Relaxed crystal structures

CaNiN (P-6m2), relaxed in r2SCAN:
{"group": "P-6m2", "cell": {"a": 4.197, "c": 3.492}, "sites": [["Ca", "1c", "1/3", "2/3", 0], ["Ni", "1b", 0, 0, 0.5], ["N", "1a", 0, 0, 0]]}

BeNiN (P-6m2), relaxed in r2SCAN:
{"group": "P-6m2", "cell": {"a": 2.896, "c": 3.679}, "sites": [["Be", "1c", "1/3", "2/3", 0], ["Ni", "1b", 0, 0, 0.5], ["N", "1a", 0, 0, 0]]}

CoScN (P4/mmm), relaxed in PBEsol:
{"group": "P4/mmm", "cell": {"a": 3.132, "c": 3.607}, "sites": [["Sc", "1c", 0.5, 0.5, 0], ["Co", "1b", 0, 0, 0.5], ["N", "1a", 0, 0, 0]]}
